Relaxed structures from a DFT study of one H2O molecule in amorphous Si4O5N2

They can include metastable forms, forms that only their symmetry keeps from distorting, and reference structures, such as a clean host or a free molecule. Many lattices were held, and may come from another functional. Learned potentials proposed many of the starting structures, and made any amorphous part.

A cell of the film with one added H2O (2 H, 20 N, 51 O and 40 Si atoms), relaxed in r2SCAN+rVV10:
113
Lattice="11.6342 0.0814 0.1284 0.0726 10.8882 0.2181 0.1301 0.2292 11.4062" pbc="T T T"
O 5.098 1.817 0.308
Si 1.408 6.482 0.313
N 11.427 3.088 0.435
N 9.275 4.688 0.353
O 7.699 2.464 0.609
O 6.707 4.914 0.55
N 0.597 7.976 0.585
Si 6.625 1.259 0.712
N 9.64 7.403 0.736
O 4.319 5.207 1.337
Si 9.144 8.899 1.409
Si 9.517 5.865 1.553
N 1.863 5.903 1.902
O 6.961 0.541 2.129
Si 10.935 3.353 2.106
Si 0.213 8.671 2.102
O 10.408 9.541 2.2
N 10.907 5.093 2.329
Si 3.483 6.141 2.345
O 4.095 7.706 2.325
O 7.825 8.636 2.3
O 1.297 9.861 2.435
O 8.289 6.019 2.6
O 9.459 2.972 2.769
O 0.36 2.374 2.853
Si 0.537 5.83 3.011
Si 7.797 7.382 3.329
O 3.132 0.45 3.437
O 5.44 2.127 3.424
N 11.583 7.495 3.458
Si 6.734 1.07 3.662
Si 1.837 10.468 3.828
O 3.869 6.045 3.939
O 6.304 7.239 3.859
Si 4.703 7.487 3.871
Si 4.409 1.12 4.212
O 8.085 1.609 4.39
Si 9.041 2.975 4.359
O 0.879 5.044 4.404
O 8.927 7.733 4.417
Si 0.305 2.043 4.469
N 0.522 0.335 4.662
Si 10.479 7.535 4.803
O 1.856 9.16 4.814
N 5.793 10.942 4.844
O 4.408 8.726 4.851
O 7.986 4.079 4.981
O 1.621 2.746 5.109
N 10.612 3.156 5.19
O 3.919 1.742 5.598
O 10.802 8.915 5.585
Si 11.431 4.697 5.721
O 10.582 6.129 5.699
Si 0.553 9.636 5.694
O 3.738 4.319 5.825
Si 5.267 9.691 5.843
Si 2.941 2.929 5.998
O 7.687 6.399 6.211
O 5.15 6.642 6.156
Si 7.631 4.787 6.409
O 6.502 8.855 6.506
Si 4.625 5.244 6.789
Si 6.499 7.278 6.833
O 0.49 4.342 7.084
O 4.28 10.233 7.059
O 0.947 9.117 7.166
N 6.123 4.467 7.308
O 8.92 4.473 7.318
O 2.559 2.793 7.551
O 3.666 5.81 7.968
O 9.538 2.241 8.34
Si 1.366 3.599 8.29
O 6.553 7.049 8.442
O 11.343 11.068 8.387
Si 0.621 9.677 8.634
Si 3.814 10.144 8.618
Si 9.145 3.754 8.725
H 9.922 7.035 8.671
Si 10.084 0.884 9.001
O 5.613 2.446 9.015
Si 6.103 3.994 9.006
O 0.688 2.469 9.218
N 2.158 10.036 9.207
O 8.874 10.804 9.167
N 4.602 8.784 9.287
O 10.458 4.363 9.442
O 2.055 4.554 9.42
Si 3.379 5.495 9.531
N 3.96 0.519 9.626
O 9.603 7.051 9.589
H 8.84 7.669 9.618
Si 6.085 8.036 9.643
N 7.724 4.033 9.654
O 11.368 8.796 9.733
O 7.433 8.889 9.88
N 4.937 4.871 10.033
Si 5.288 1.37 10.182
Si 7.957 10.331 10.395
O 10.635 1.11 10.525
N 2.892 6.802 10.623
N 6.703 0.502 10.687
Si 0.348 1.901 10.709
Si 2.677 10.738 10.7
N 0.185 6.054 10.844
Si 3.954 8.179 10.793
Si 10.908 4.7 10.961
Si 11.075 7.729 10.974
N 5.49 7.387 11.118
O 1.562 0.888 11.182
Si 7.956 4.169 11.363
Si 5.424 5.708 11.485
O 3.281 9.461 11.582
O 8.935 10.15 11.647

A cell of the film with one added H2O (2 H, 20 N, 51 O and 40 Si atoms), relaxed in r2SCAN+rVV10:
113
Lattice="11.6342 0.0814 0.1284 0.0726 10.8882 0.2181 0.1301 0.2292 11.4062" pbc="T T T"
O 4.996 1.819 0.311
N 9.303 4.648 0.316
Si 1.475 6.423 0.34
N 11.454 3.091 0.433
O 6.768 4.992 0.478
O 7.598 2.498 0.641
N 9.662 7.36 0.631
N 0.69 7.957 0.632
Si 6.528 1.281 0.749
O 4.372 5.189 1.317
Si 9.161 8.851 1.304
Si 9.541 5.826 1.5
N 1.905 5.842 1.918
O 6.935 0.495 2.1
Si 10.943 3.359 2.101
Si 0.254 8.671 2.135
O 10.415 9.48 2.132
N 10.926 5.105 2.319
Si 3.533 6.09 2.348
O 4.097 7.669 2.348
O 7.888 8.575 2.278
O 8.28 5.966 2.503
O 1.279 9.898 2.473
O 9.465 2.999 2.761
O 0.363 2.387 2.857
Si 0.569 5.815 3.015
Si 7.817 7.283 3.296
O 3.124 0.503 3.45
O 5.558 2.051 3.408
N 11.639 7.491 3.466
H 8.106 9.696 3.454
Si 6.861 0.88 3.729
O 6.331 7.232 3.839
O 3.934 5.973 3.932
Si 4.718 7.443 3.891
Si 1.842 10.523 3.858
Si 4.458 1.153 4.191
O 8.103 10.303 4.233
Si 9.025 3.075 4.353
O 0.903 5.046 4.41
O 8.973 7.619 4.353
O 8.053 1.77 4.471
Si 0.29 2.082 4.479
H 9.005 10.43 4.568
N 0.485 0.37 4.675
Si 10.517 7.522 4.799
O 8.032 4.259 4.929
O 4.381 8.673 4.859
O 1.85 9.217 4.851
N 5.725 10.918 4.888
O 1.614 2.755 5.123
N 10.611 3.215 5.183
O 10.755 8.985 5.476
O 3.951 1.8 5.566
Si 11.46 4.714 5.741
O 10.646 6.164 5.732
Si 0.519 9.669 5.694
O 3.7 4.349 5.858
Si 5.185 9.679 5.863
Si 2.944 2.936 6
O 5.173 6.63 6.134
O 7.707 6.474 6.26
Si 7.649 4.856 6.399
O 6.42 8.879 6.575
Si 4.637 5.249 6.791
Si 6.482 7.303 6.873
O 4.149 10.209 7.048
O 0.524 4.341 7.093
O 0.836 9.075 7.159
N 6.142 4.473 7.292
O 8.931 4.482 7.288
O 2.563 2.756 7.552
O 3.689 5.836 7.973
O 9.652 2.289 8.306
Si 1.39 3.584 8.293
O 11.283 10.999 8.447
O 6.501 7.025 8.469
Si 0.547 9.596 8.65
Si 3.741 10.111 8.617
Si 9.181 3.779 8.693
Si 10.061 0.913 9.019
O 5.567 2.452 9.018
Si 6.12 3.98 8.987
O 0.69 2.469 9.228
N 2.084 9.965 9.238
O 8.785 10.945 9.173
N 4.552 8.766 9.277
O 10.478 4.442 9.407
O 2.091 4.536 9.42
Si 3.412 5.486 9.527
N 3.894 0.507 9.605
N 7.751 3.992 9.628
Si 6.067 8.065 9.632
O 11.274 8.657 9.718
O 7.348 8.992 9.795
N 4.971 4.877 10.021
Si 5.221 1.372 10.183
Si 7.886 10.381 10.373
O 10.61 1.134 10.545
N 2.921 6.776 10.638
N 6.637 0.529 10.716
Si 0.346 1.894 10.714
Si 2.64 10.709 10.706
Si 3.954 8.18 10.801
Si 10.943 4.688 10.937
N 0.224 6.043 10.87
N 5.498 7.421 11.125
Si 11.215 7.743 11.073
O 1.529 0.855 11.195
Si 7.956 4.156 11.339
Si 5.457 5.736 11.457
O 3.275 9.454 11.597
O 8.896 10.131 11.602

A cell of the film with one added H2O (2 H, 20 N, 51 O and 40 Si atoms), relaxed in r2SCAN+rVV10:
113
Lattice="11.6342 0.0814 0.1284 0.0726 10.8882 0.2181 0.1301 0.2292 11.4062" pbc="T T T"
O 5.058 1.811 0.291
N 9.288 4.695 0.331
Si 1.466 6.449 0.342
N 11.44 3.102 0.434
O 6.729 4.947 0.535
O 7.665 2.488 0.612
N 0.692 7.984 0.636
Si 6.592 1.277 0.707
N 9.664 7.401 0.666
O 4.342 5.21 1.331
Si 9.146 8.899 1.358
Si 9.535 5.866 1.531
N 1.882 5.864 1.925
O 6.941 0.559 2.122
Si 10.939 3.353 2.108
Si 0.236 8.678 2.143
O 10.422 9.517 2.154
N 10.913 5.094 2.329
O 4.082 7.696 2.33
O 7.84 8.627 2.258
Si 3.506 6.122 2.357
O 1.291 9.885 2.471
O 8.307 6.034 2.567
O 9.458 2.972 2.758
O 0.354 2.366 2.858
Si 0.544 5.819 3.023
Si 7.801 7.388 3.304
O 5.429 2.14 3.438
O 3.11 0.478 3.463
N 11.59 7.488 3.464
Si 6.716 1.068 3.662
O 6.311 7.235 3.827
O 3.897 6.03 3.944
Si 4.71 7.488 3.873
Si 1.834 10.479 3.869
Si 4.403 1.124 4.227
Si 9.034 2.969 4.347
O 8.078 1.602 4.383
O 0.878 5.031 4.414
O 8.925 7.738 4.396
Si 0.298 2.038 4.478
N 0.508 0.333 4.693
Si 10.467 7.528 4.805
O 4.418 8.726 4.839
O 1.851 9.163 4.843
N 5.77 10.931 4.821
O 7.976 4.074 4.958
O 1.624 2.73 5.11
N 10.603 3.15 5.187
O 3.935 1.741 5.628
O 10.788 8.92 5.565
Si 11.418 4.693 5.724
O 10.564 6.115 5.677
Si 0.538 9.625 5.714
O 3.725 4.311 5.824
Si 5.255 9.7 5.864
Si 2.936 2.919 6.007
O 5.152 6.624 6.139
O 7.682 6.388 6.191
Si 7.628 4.782 6.39
O 6.49 8.833 6.484
Si 4.623 5.235 6.778
Si 6.498 7.267 6.824
O 4.137 10.153 7.006
O 0.485 4.335 7.08
O 0.899 9.074 7.183
N 6.123 4.449 7.295
O 8.916 4.441 7.288
O 6.43 0.353 7.5
H 7.394 0.283 7.592
H 6.214 1.298 7.554
O 2.55 2.79 7.56
O 3.668 5.798 7.962
Si 1.363 3.607 8.292
O 9.6 2.269 8.372
O 6.536 7.028 8.43
O 11.335 11.024 8.443
Si 3.787 10.105 8.594
Si 9.166 3.784 8.716
Si 0.586 9.608 8.661
Si 10.104 0.898 9.04
O 5.582 2.479 9.024
Si 6.108 4.019 9.006
O 0.67 2.486 9.224
N 2.125 9.975 9.237
O 8.861 10.868 9.165
N 4.584 8.758 9.267
O 10.463 4.451 9.424
O 2.058 4.56 9.424
Si 3.391 5.497 9.528
N 3.938 0.507 9.585
N 7.736 4.04 9.642
Si 6.094 8.045 9.616
O 11.289 8.69 9.73
O 7.392 8.946 9.824
N 4.952 4.892 10.032
Si 5.267 1.355 10.163
Si 7.928 10.343 10.373
O 10.65 1.109 10.563
N 2.916 6.795 10.636
N 6.694 0.526 10.688
Si 0.365 1.908 10.72
Si 2.679 10.726 10.693
Si 3.975 8.187 10.793
N 0.21 6.071 10.878
Si 10.929 4.715 10.955
N 5.513 7.409 11.114
Si 11.203 7.778 11.091
O 1.579 0.892 11.18
Si 7.958 4.18 11.354
Si 5.442 5.736 11.48
O 3.311 9.472 11.587
O 8.928 10.16 11.614

A cell of the film with one added H2O (2 H, 20 N, 51 O and 40 Si atoms), relaxed in r2SCAN+rVV10:
113
Lattice="11.6342 0.0814 0.1284 0.0726 10.8882 0.2181 0.1301 0.2292 11.4062" pbc="T T T"
O 5.028 1.766 0.332
N 9.236 4.644 0.349
O 2.622 3.097 0.384
Si 1.429 6.37 0.373
N 11.354 3.033 0.463
O 7.64 2.411 0.623
H 3.523 2.782 0.587
O 6.685 4.86 0.55
Si 6.568 1.206 0.732
N 9.623 7.347 0.676
N 0.658 7.913 0.659
H 2.143 3.064 1.223
O 4.343 5.193 1.393
Si 9.108 8.85 1.353
Si 9.478 5.818 1.546
N 1.842 5.804 1.967
Si 10.864 3.306 2.125
O 10.385 9.47 2.146
O 6.901 0.492 2.151
Si 0.196 8.626 2.153
O 7.8 8.589 2.256
N 10.854 5.047 2.353
Si 3.464 6.086 2.396
O 4.015 7.669 2.386
O 1.252 9.832 2.49
O 8.247 5.998 2.579
O 9.394 2.92 2.782
O 0.311 2.336 2.865
Si 0.488 5.772 3.047
Si 7.754 7.359 3.311
O 5.386 2.075 3.446
O 3.081 0.42 3.483
N 11.541 7.445 3.481
Si 6.681 1.014 3.687
O 6.265 7.237 3.853
Si 4.66 7.444 3.917
Si 1.793 10.431 3.886
O 3.863 5.981 3.982
Si 4.363 1.079 4.258
O 8.035 1.549 4.408
Si 8.983 2.919 4.375
O 0.821 4.989 4.439
O 8.876 7.71 4.404
Si 0.257 2.002 4.489
N 0.468 0.295 4.703
Si 10.416 7.49 4.818
O 4.353 8.681 4.893
O 1.807 9.123 4.867
N 5.74 10.896 4.881
O 7.927 4.024 4.985
O 1.591 2.694 5.098
N 10.554 3.104 5.196
O 3.889 1.716 5.64
O 10.741 8.881 5.578
Si 11.351 4.649 5.739
O 10.502 6.075 5.686
Si 0.488 9.587 5.731
O 3.665 4.286 5.883
Si 5.213 9.643 5.884
Si 2.884 2.886 6.028
O 7.638 6.348 6.2
O 5.119 6.589 6.159
Si 7.582 4.74 6.414
O 6.452 8.809 6.537
Si 4.589 5.205 6.82
Si 6.466 7.229 6.85
O 0.408 4.268 7.085
O 4.211 10.183 7.09
O 0.856 9.032 7.196
N 6.083 4.406 7.322
O 8.879 4.425 7.308
O 2.47 2.717 7.566
O 3.679 5.793 8.02
O 9.608 2.243 8.329
Si 1.293 3.554 8.299
O 6.501 6.975 8.451
O 11.264 10.951 8.469
Si 3.733 10.055 8.645
Si 9.134 3.731 8.719
Si 0.53 9.548 8.679
Si 10.032 0.863 9.033
O 5.55 2.385 9.04
Si 6.067 3.928 9.02
O 8.757 10.888 9.166
O 0.643 2.437 9.264
N 4.534 8.7 9.294
N 2.074 9.911 9.254
O 10.42 4.402 9.444
O 1.972 4.576 9.353
N 3.872 0.448 9.643
Si 3.343 5.419 9.563
Si 6.05 7.988 9.634
N 7.701 3.956 9.652
O 11.253 8.614 9.747
O 7.331 8.917 9.81
N 4.908 4.798 10.066
Si 5.209 1.3 10.195
Si 7.879 10.305 10.372
O 10.566 1.092 10.558
N 6.619 0.447 10.726
Si 0.307 1.847 10.743
N 2.885 6.717 10.68
Si 2.603 10.645 10.73
Si 3.931 8.113 10.818
N 0.171 6 10.914
Si 10.881 4.652 10.977
N 5.478 7.343 11.128
Si 11.171 7.708 11.112
O 1.451 0.752 11.207
Si 7.922 4.108 11.361
Si 5.403 5.669 11.5
O 3.256 9.392 11.611
O 8.888 10.103 11.602

A cell of the film with one added H2O (2 H, 20 N, 51 O and 40 Si atoms), relaxed in r2SCAN+rVV10:
113
Lattice="11.6342 0.0814 0.1284 0.0726 10.8882 0.2181 0.1301 0.2292 11.4062" pbc="T T T"
O 5.123 1.83 0.284
N 9.334 4.718 0.304
N 11.528 3.215 0.432
Si 1.504 6.453 0.352
O 6.771 4.91 0.531
O 7.748 2.481 0.613
N 9.695 7.402 0.645
Si 6.653 1.29 0.701
N 0.731 7.992 0.673
H 10.346 0.388 1.124
O 11.118 0.95 1.305
O 4.39 5.2 1.336
Si 9.152 8.864 1.345
Si 9.569 5.865 1.521
H 0.137 0.306 1.646
N 1.918 5.856 1.937
O 6.982 0.575 2.126
Si 11.014 3.382 2.105
Si 0.266 8.642 2.185
O 7.842 8.614 2.238
O 10.421 9.444 2.2
N 10.942 5.133 2.342
O 4.11 7.689 2.331
Si 3.546 6.106 2.357
O 8.32 6.03 2.536
O 1.25 9.946 2.506
O 9.54 2.991 2.779
O 0.481 2.516 2.919
Si 0.588 5.812 3.049
Si 7.832 7.375 3.293
O 5.472 2.166 3.444
O 3.16 0.495 3.483
N 11.67 7.491 3.515
Si 6.766 1.103 3.662
O 6.347 7.246 3.837
O 3.945 6.022 3.947
Si 4.745 7.483 3.868
Si 1.872 10.524 3.906
Si 4.45 1.166 4.251
O 8.127 1.635 4.375
Si 9.092 3.001 4.36
O 8.984 7.721 4.357
Si 0.352 2.107 4.511
O 0.915 5.044 4.451
N 0.538 0.383 4.695
Si 10.514 7.54 4.827
O 4.448 8.743 4.818
N 5.827 10.971 4.847
O 1.877 9.203 4.859
O 8.024 4.101 4.966
O 1.668 2.752 5.189
N 10.643 3.186 5.223
O 10.799 8.968 5.54
O 3.977 1.776 5.646
O 10.626 6.154 5.73
Si 0.546 9.666 5.72
Si 11.466 4.715 5.782
Si 5.303 9.7 5.824
O 3.751 4.344 5.884
Si 2.981 2.943 6.077
O 7.701 6.428 6.153
O 5.177 6.679 6.167
Si 7.666 4.824 6.388
O 6.545 8.879 6.484
Si 4.662 5.282 6.811
Si 6.545 7.306 6.83
O 4.296 10.211 7.036
O 0.533 4.325 7.13
O 0.904 9.081 7.177
N 6.167 4.497 7.302
O 8.959 4.553 7.297
O 2.593 2.777 7.624
O 3.715 5.853 7.997
O 9.63 2.315 8.211
Si 1.385 3.567 8.369
O 6.625 7.068 8.432
O 11.377 11.058 8.406
Si 3.853 10.104 8.6
Si 9.214 3.805 8.68
Si 0.627 9.65 8.651
Si 10.104 0.957 8.923
O 5.652 2.454 8.995
Si 6.158 3.998 8.993
O 8.876 10.899 9.118
N 2.188 9.983 9.2
O 0.708 2.473 9.323
N 4.652 8.757 9.275
O 10.506 4.449 9.412
O 2.102 4.57 9.449
Si 3.433 5.494 9.548
N 4.013 0.498 9.583
N 7.789 4.021 9.629
Si 6.166 8.05 9.64
O 11.342 8.761 9.762
O 7.456 8.958 9.881
N 4.998 4.872 10.031
Si 5.329 1.37 10.157
O 10.554 1.23 10.45
Si 8.012 10.376 10.364
N 6.756 0.534 10.687
N 2.968 6.796 10.662
Si 2.732 10.734 10.666
Si 4.03 8.181 10.799
Si 0.303 1.874 10.859
Si 10.986 4.753 10.931
N 0.253 6.119 10.852
O 1.619 0.864 11.134
N 5.567 7.393 11.119
Si 11.251 7.811 11.095
Si 8.021 4.172 11.336
Si 5.49 5.714 11.477
O 3.349 9.471 11.57
O 9.012 10.195 11.631

A cell of the film with one added H2O (2 H, 20 N, 51 O and 40 Si atoms), relaxed in r2SCAN+rVV10:
113
Lattice="11.4349 -0.0912 0.0639 -0.0918 11.4043 0.1485 0.0654 0.1486 11.1513" pbc="T T T"
O 7.437 5.469 0.232
Si 4.636 2.644 0.411
Si 1.952 7.784 0.395
Si 1.483 10.556 0.54
O 6.208 3.115 0.562
O 0.429 7.295 0.585
Si 7.635 2.36 0.693
O 9.147 7.426 0.839
Si 5.546 0.019 0.886
N 7.136 0.699 0.892
N 3.468 3.841 0.856
N 2.973 6.546 0.984
O 10.988 2.309 1.145
N 2.432 9.288 1.129
O 7.691 9.557 1.211
N 4.338 1.162 1.25
O 10.188 5.12 1.271
N 5.639 7.271 1.288
N 9.714 11.278 1.288
Si 10.521 6.725 1.362
O 1.001 0.175 1.478
Si 8.104 11.004 1.84
Si 11.049 0.845 1.88
Si 6.49 8.672 1.877
N 5.278 9.922 1.862
O 8.446 3.006 1.954
Si 4.196 6.827 2.174
Si 9.256 4.345 2.368
Si 3.651 9.588 2.388
Si 3.287 4.07 2.589
O 8.093 5.387 2.852
O 10.822 7.103 2.935
Si 3.848 1.144 2.983
O 1.698 4.34 2.959
N 4.29 5.409 3.128
O 3.802 8.118 3.096
O 4.087 2.84 3.217
O 7.319 8.084 3.178
O 3.268 10.863 3.242
O 2.237 1.489 3.358
O 11.033 1.012 3.475
O 10.37 3.989 3.495
O 7.728 11.163 3.463
O 5.343 0.836 3.711
Si 7.739 6.651 3.801
Si 0.452 4.225 4.013
Si 6.783 0.569 4.34
Si 0.955 1.449 4.273
Si 10.757 6.859 4.516
Si 5.14 5.282 4.617
O 7.571 1.982 4.702
O 6.422 6.288 4.688
O 0.71 2.917 4.936
N 9.085 6.647 4.875
N 0.336 5.612 5.019
O 5.782 3.854 5.051
O 1.142 0.369 5.422
O 11.363 8.082 5.398
Si 7.086 3.168 5.698
O 4.122 5.69 5.815
O 8.181 4.313 6.084
N 6.246 11.307 6.072
Si 8.698 5.828 6.304
Si 0.429 5.574 6.715
Si 0.386 8.369 6.888
O 1.383 9.614 6.958
Si 0.806 11.125 6.984
O 6.674 2.404 7.088
O 10.222 5.755 7.134
Si 5.81 1.037 7.172
Si 6.72 10.183 7.294
Si 4.409 5.649 7.407
O 8.303 10.034 7.372
O 10.663 11.057 7.42
N 1.089 6.935 7.502
N 8.205 6.923 7.48
O 4.305 1.52 7.584
O 0.927 4.31 7.551
O 6.096 8.716 7.572
O 5.922 6.006 7.774
O 4.034 4.157 7.912
O 1.676 0.456 7.996
N 10.454 8.479 7.957
O 3.616 6.864 8.099
Si 6.755 7.331 8.226
Si 9.698 9.989 8.153
Si 9.702 6.976 8.33
O 6.188 11.299 8.461
Si 3.816 2.72 8.608
Si 2.186 6.875 8.832
N 2.185 2.655 9.19
Si 1.251 4.074 9.153
Si 1.448 1.139 9.424
O 9.4 10.381 9.721
H 5.609 11.177 9.666
N 2.142 5.405 9.779
N 9.809 6.312 9.783
O 4.7 2.534 9.942
N 7.046 7.482 9.912
O 2.167 8.091 9.904
O 11.271 3.732 9.96
N 11.236 1.067 10.06
O 2.405 0.207 10.405
H 4.077 11.295 10.415
O 4.86 5.714 10.461
O 5.045 11.128 10.572
Si 10.541 2.524 10.732
O 8.898 2.563 10.681
Si 8.537 6.738 10.707
Si 10.399 11.006 10.834
O 0.229 10.076 10.939
Si 6.154 6.51 11.046
Si 3.342 5.394 11.052

A cell of the film with one added H2O (2 H, 20 N, 51 O and 40 Si atoms), relaxed in r2SCAN+rVV10:
113
Lattice="11.4349 -0.0912 0.0639 -0.0918 11.4043 0.1485 0.0654 0.1486 11.1513" pbc="T T T"
O 7.431 5.507 0.268
Si 1.978 7.775 0.386
Si 1.475 10.529 0.386
Si 4.634 2.59 0.471
O 6.206 3.07 0.604
O 0.446 7.324 0.577
Si 7.657 2.351 0.743
O 9.158 7.465 0.842
N 3.481 3.825 0.904
O 11.013 2.288 1.046
N 2.967 6.524 1.014
N 7.192 0.731 1.129
N 2.441 9.305 1.063
N 9.736 11.24 1.165
O 10.208 5.167 1.258
N 5.611 7.321 1.3
O 7.696 9.54 1.257
O 0.97 0.097 1.366
N 4.3 1.209 1.445
Si 10.535 6.77 1.357
Si 5.681 0.283 1.83
Si 11.045 0.816 1.757
O 8.471 3.077 1.948
Si 6.462 8.712 1.916
Si 8.212 10.954 1.858
N 5.273 9.976 1.961
Si 4.187 6.841 2.199
Si 9.255 4.419 2.348
Si 3.612 9.62 2.34
Si 3.246 4.109 2.621
O 8.099 5.458 2.842
O 10.834 7.139 2.936
Si 3.434 1.203 3.049
O 1.667 4.418 2.975
O 1.842 1.567 3.093
N 4.318 5.401 3.148
O 3.731 8.148 3.077
O 7.252 8.101 3.238
O 3.179 10.892 3.23
O 10.8 0.996 3.343
O 5.812 0.718 3.438
O 3.854 2.834 3.395
O 10.347 4.062 3.491
O 8.037 11.034 3.547
Si 7.739 6.682 3.832
Si 0.417 4.269 4.015
Si 0.674 1.459 4.174
Si 7.105 0.48 4.399
Si 10.769 6.896 4.519
Si 5.205 5.196 4.619
O 6.453 6.237 4.737
O 7.791 1.924 4.789
O 3.653 0.983 4.906
O 0.578 2.909 4.901
N 9.099 6.679 4.89
O 5.903 3.747 4.959
N 0.339 5.643 5.031
H 4.245 0.248 5.168
O 0.927 0.31 5.24
H 3.93 1.801 5.355
O 11.39 8.111 5.398
Si 7.201 3.131 5.714
O 4.186 5.502 5.844
O 8.238 4.321 6.094
N 6.251 11.312 6.058
Si 8.723 5.848 6.317
Si 0.449 5.609 6.723
Si 0.403 8.402 6.895
O 1.36 9.686 6.945
Si 0.718 11.173 6.873
O 6.765 2.398 7.111
O 10.244 5.771 7.154
Si 5.91 1.028 7.272
O 8.276 9.971 7.284
Si 6.69 10.169 7.336
Si 4.456 5.574 7.44
O 10.593 11.065 7.362
O 0.984 4.341 7.53
N 8.216 6.93 7.494
N 1.114 6.969 7.505
O 4.381 1.548 7.579
O 6.07 8.688 7.566
O 1.59 0.653 7.779
O 5.957 5.979 7.794
N 10.46 8.487 7.945
O 4.106 4.114 8.025
O 3.63 6.801 8.063
Si 9.654 9.973 8.091
Si 6.759 7.329 8.235
Si 9.712 6.99 8.345
O 6.221 11.266 8.495
Si 3.842 2.665 8.679
Si 2.218 6.853 8.828
Si 1.264 4.068 9.14
N 2.193 2.652 9.197
Si 1.41 1.142 9.306
O 9.342 10.364 9.649
N 2.151 5.39 9.796
N 9.805 6.333 9.8
N 11.192 1.053 9.944
O 11.247 3.719 9.879
N 7.042 7.491 9.92
O 2.224 8.063 9.899
O 4.683 2.418 10.024
O 2.337 0.173 10.237
O 4.864 5.717 10.495
O 8.871 2.53 10.681
Si 10.518 2.502 10.651
Si 8.533 6.766 10.723
Si 10.388 10.977 10.72
O 0.212 10.035 10.799
Si 3.349 5.375 11.079
Si 6.147 6.543 11.068

A cell of the film with one added H2O (2 H, 20 N, 51 O and 40 Si atoms), relaxed in r2SCAN+rVV10:
113
Lattice="11.4349 -0.0912 0.0639 -0.0918 11.4043 0.1485 0.0654 0.1486 11.1513" pbc="T T T"
O 7.453 5.543 0.298
Si 4.685 2.631 0.392
Si 1.504 10.492 0.41
Si 2.013 7.783 0.451
O 6.245 3.089 0.588
O 0.477 7.325 0.634
Si 7.671 2.332 0.759
N 3.514 3.819 0.928
O 9.188 7.487 0.891
N 7.173 0.715 1.109
O 11.007 2.223 1.122
N 2.981 6.513 1.069
N 2.485 9.308 1.126
N 9.73 11.182 1.176
N 4.318 1.219 1.302
O 10.215 5.162 1.273
N 5.619 7.326 1.327
O 7.617 9.536 1.256
O 0.972 0.032 1.405
Si 10.557 6.762 1.388
Si 11.036 0.736 1.801
Si 8.181 10.936 1.849
Si 5.661 0.273 1.855
O 8.477 3.07 1.969
Si 6.403 8.732 1.983
N 5.201 9.976 2.117
Si 4.224 6.824 2.23
Si 9.268 4.409 2.367
Si 3.486 9.622 2.599
Si 3.295 4.093 2.658
Si 3.39 1.301 2.768
O 8.127 5.456 2.877
O 1.81 1.627 3.004
O 1.72 4.409 3.041
O 10.865 7.09 2.981
N 4.369 5.367 3.164
O 3.813 8.083 3.172
O 7.267 8.106 3.261
O 3.321 11.127 3.345
O 5.827 0.851 3.406
O 10.837 0.875 3.406
O 3.862 2.756 3.413
O 10.383 4.044 3.494
O 8.013 11.044 3.531
O 1.827 9.399 3.717
Si 7.755 6.691 3.853
Si 0.443 4.243 4.046
Si 0.721 1.442 4.167
H 1.575 8.578 4.166
H 1.668 10.143 4.326
Si 7.082 0.511 4.38
Si 5.235 5.215 4.647
Si 10.764 6.834 4.557
O 7.81 1.935 4.801
O 6.48 6.255 4.771
O 0.59 2.866 4.917
N 9.105 6.669 4.93
O 5.919 3.771 4.956
N 0.34 5.596 5.086
O 1.148 0.298 5.222
O 0.015 8.144 5.344
Si 7.187 3.121 5.727
O 4.202 5.574 5.844
N 6.262 11.307 6.015
O 8.227 4.309 6.142
Si 8.706 5.835 6.355
Si 0.435 5.585 6.783
Si 0.416 8.376 6.924
O 1.387 9.657 6.908
Si 0.775 11.161 6.864
O 6.692 2.382 7.093
Si 5.821 1.007 7.19
O 10.235 5.772 7.191
O 10.624 11.053 7.246
O 8.273 10.001 7.28
Si 6.677 10.184 7.298
Si 4.448 5.606 7.445
O 4.308 1.536 7.545
N 8.211 6.93 7.524
O 0.949 4.319 7.599
N 1.108 6.951 7.559
O 6.085 8.69 7.552
O 1.588 0.605 7.826
O 5.946 5.99 7.836
N 10.457 8.502 7.92
O 4.047 4.141 7.97
Si 9.668 10.004 8.041
O 3.623 6.825 8.088
Si 6.754 7.347 8.257
Si 9.706 7.012 8.363
O 6.143 11.262 8.439
Si 3.832 2.682 8.62
Si 2.226 6.851 8.88
N 2.203 2.64 9.215
Si 1.276 4.057 9.201
Si 1.434 1.129 9.345
O 9.394 10.392 9.606
N 2.17 5.385 9.837
N 9.827 6.396 9.834
O 4.729 2.523 9.946
N 7.048 7.516 9.942
N 11.22 1.046 9.986
O 11.281 3.715 9.987
O 2.242 8.058 9.957
O 2.359 0.166 10.281
O 4.878 5.73 10.529
O 8.9 2.507 10.715
Si 10.543 2.477 10.715
Si 10.414 10.958 10.725
Si 8.547 6.812 10.758
O 0.241 10.017 10.8
Si 3.367 5.381 11.118
Si 6.163 6.567 11.093
